Relaxed surfaces of Sr2Ga2O5 (Pbca)

Miller indices refer to the conventional cell with roughly a = 9.7 Å, b = 10.8 Å, c = 10.1 Å. A slab's termination, or an adsorbate's site, needn't be the most stable one. Unless it was free, the lattice is the bulk crystal's, which may come from another functional.

A (101) slab (32 Ga, 80 O and 32 Sr atoms), relaxed in r2SCAN with the first 54 atoms held:
144
Lattice="10.7084 0 0 0 13.8818 0 0 0 30.2559" pbc="T T F"
Ga 0.05 8.487 12.015
O 4.626 0.373 12.151
O 9.98 1.14 12.945
O 0.661 11.911 13.041
Sr 8.019 10.291 13.313
O 6.002 11.876 13.321
Sr 8.019 3.271 13.39
Sr 2.689 3.432 13.398
Sr 2.918 6.784 13.414
Sr 8.272 6.801 13.431
Sr 2.436 13.784 13.356
Sr 7.79 13.801 13.374
O 4.706 8.709 13.467
Sr 2.689 10.293 13.474
O 10.048 8.674 13.747
O 0.728 5.563 13.843
O 6.082 6.33 14.637
Ga 10.384 1.403 14.769
Ga 10.658 12.098 14.773
O 3.293 1.605 14.939
O 0.661 2.943 14.999
O 6.002 3.224 14.974
Ga 5.679 8.144 14.962
O 8.843 12.019 14.99
Ga 5.304 12.328 15.01
O 7.416 8.688 15.086
O 3.489 12.107 15.082
Ga 10.658 4.668 15.246
O 8.843 4.888 15.174
O 2.062 8.307 15.17
O 6.015 0.17 15.256
O 8.647 1.509 15.317
O 3.489 4.977 15.265
Ga 0.324 8.852 15.294
O 0.648 13.771 15.282
Ga 5.03 1.711 15.487
Ga 5.304 4.897 15.483
O 0.728 10.665 15.619
O 6.082 11.433 16.413
O 4.694 8.322 16.509
Sr 8.043 6.702 16.782
O 10.06 8.287 16.789
Sr 2.918 10.195 16.824
Sr 8.272 10.212 16.842
Sr 2.436 3.194 16.882
Sr 7.79 3.211 16.9
O 0.648 5.119 16.935
Sr 2.665 6.704 16.943
Sr 8.043 13.563 16.858
Sr 2.665 13.724 16.866
O 6.015 5.084 17.215
O 4.626 1.973 17.311
O 9.98 2.741 18.105
Ga 5.404 8.509 18.241
O 5.635 13.423 7.342
O 5.909 10.444 8.085
Ga 5.045 12.056 8.385
Ga 5.955 0.866 8.45
O 6.032 7.547 8.542
O 3.148 8.662 8.538
O 7.591 1.482 8.555
O 3.542 5.325 8.588
O 3.284 12.095 8.633
Ga 5.153 5.986 8.662
Ga 4.881 9.052 8.682
O 4.662 1.609 9.537
O 6.386 4.916 9.483
Sr 9.04 13.746 9.601
O 10.357 1.76 9.853
Sr 8.297 3.214 9.904
Sr 2.94 3.406 9.886
Sr 2.322 6.963 9.881
Sr 2.253 10.478 9.902
Sr 2.441 13.784 9.96
Sr 7.955 6.846 10.081
Sr 7.288 10.522 10.116
O 0.453 12.404 10.057
O 5.931 12.514 10.128
O 4.961 9.55 10.549
O 9.97 9.837 11.061
Ga 5.41 1.766 11.295
Ga 5.724 4.991 11.319
O 4.717 6.58 11.345
O 2.004 5.084 11.422
O 10.137 6.802 11.363
Ga 10.351 11.664 11.498
O 7.199 1.815 11.607
Ga 0.116 2.058 11.577
O 8.583 12.183 11.595
O 1.94 1.835 11.69
O 4.697 3.512 11.699
O 7.255 8.405 11.743
O 3.252 11.937 11.737
Ga 5.007 12.467 11.749
O 10.009 3.771 11.82
Ga 5.398 8.294 11.78
O 1.867 8.514 11.841
O 7.431 5.167 11.899
Ga 0.302 5.269 12.052
Ga 5.656 11.726 18.203
O 7.221 8.482 18.414
O 2.077 11.828 18.357
O 4.655 13.225 18.436
Ga 10.361 4.529 18.507
O 8.606 5.059 18.519
O 1.901 8.59 18.513
Ga 0.043 8.701 18.475
O 1.845 1.299 18.649
O 7.294 1.279 18.566
O 10.051 13.484 18.557
Ga 5.47 1.056 18.679
O 3.229 4.812 18.66
Ga 4.997 5.332 18.758
O 7.358 11.911 18.833
O 4.783 10.193 18.893
O 10.072 10.415 18.911
Ga 0.369 12.004 18.937
Ga 0.056 1.348 18.961
O 4.616 7.158 19.195
O 10.316 7.445 19.706
O 0.577 4.481 20.127
Sr 1.934 6.474 20.14
O 5.807 4.592 20.199
Sr 2.601 10.15 20.174
Sr 7.795 3.211 20.296
O 5.003 1.354 20.402
Sr 7.607 6.517 20.354
Sr 7.676 10.032 20.375
Sr 8.294 13.59 20.37
Sr 2.943 13.781 20.351
O 10.016 1.504 20.719
Sr 3.686 3.25 20.655
O 1.032 12.079 20.773
O 8.638 4.9 21.623
Ga 10.235 7.943 21.574
Ga 10.507 11.009 21.594
O 2.237 1.632 21.701
O 8.503 8.333 21.718
O 0.678 9.449 21.714
O 8.896 11.671 21.668
Ga 0.601 2.248 21.806
Ga 10.399 4.94 21.871
O 0.555 6.551 22.171
O 0.281 3.573 22.914
